Relaxed point defects in CeAuRhSi (Cmcm)

Each is one defect in a periodic cell, named by the atoms that it adds and removes. Nearby atoms may have rearranged, and its site needn't be the most stable one. Unless it was free, the lattice is the bulk crystal's, which may come from another functional.

One interstitial He atom (Au16Ce16HeRh16Si16), relaxed in r2SCAN with the lattice free:
65
Lattice="-6.0947 9.463 0.0015 -8.126 -0.0011 -8.2653 -6.095 -9.4625 4.1319" pbc="T T T"
Au -10.192 -0.965 -7.263
Ce -12.191 2.081 -7.261
Rh -10.155 4.704 -7.243
Si -12.184 5.943 -7.244
Si -12.201 -6 -5.172
Ce -8.145 -2.175 -5.219
Ce -12.193 -2.14 -5.186
Au -14.208 0.898 -5.187
Au -10.18 0.896 -5.197
Au -6.062 0.913 -5.167
Si -14.221 3.464 -5.185
Si -10.162 3.47 -5.183
Rh -16.258 4.702 -5.18
Rh -12.192 4.709 -5.185
Ce -10.156 7.33 -5.167
Au -6.292 -0.964 -3.157
Ce -14.203 -7.337 -3.079
Rh -12.184 -4.752 -3.116
Si -14.221 -3.514 -3.112
Si -10.146 -3.514 -3.126
Au -10.127 -0.952 -3.129
Au -18.26 -0.946 -3.099
Au -14.235 -0.949 -3.11
Ce -16.248 2.089 -3.109
Ce -12.186 2.108 -3.115
Ce -8.131 2.102 -3.138
Rh -14.225 4.691 -3.118
Rh -10.157 4.714 -3.123
Rh -6.093 4.7 -3.11
Si -12.204 5.941 -3.121
Si -8.113 5.954 -3.118
He -4.065 -0.026 -2.083
Si -8.128 -5.999 -1.053
Rh -10.152 -4.739 -1.053
Ce -12.159 -2.165 -1.082
Ce -4.076 -2.242 -1.057
Au -10.142 0.899 -1.056
Si -10.156 3.473 -1.059
Rh -8.128 4.715 -1.052
Si -12.179 -5.985 -1.049
Rh -14.219 -4.749 -1.048
Ce -8.129 -2.15 -1.018
Au -14.247 0.905 -1.045
Au -6.289 0.907 -1.01
Au -1.836 0.913 -1.007
Si -6.107 3.46 -1.045
Rh -12.193 4.714 -1.05
Rh -4.064 4.701 -1.038
Ce -6.089 7.311 -1.025
Ce -10.144 -7.268 1.028
Rh -8.123 -4.762 1.019
Si -10.16 -3.521 1.028
Si -6.093 -3.513 1.021
Au -14.026 -0.957 0.981
Au -6.066 -0.955 1.014
Au -10.174 -0.947 1.025
Ce -12.187 2.1 0.988
Rh -10.164 4.69 1.022
Rh -6.097 4.7 1.017
Si -8.136 5.935 1.019
Ce -8.157 2.116 1.05
Si -8.113 -5.99 3.09
Rh -6.091 -4.741 3.087
Ce -8.13 -2.157 3.083
Au -10.188 0.903 3.098
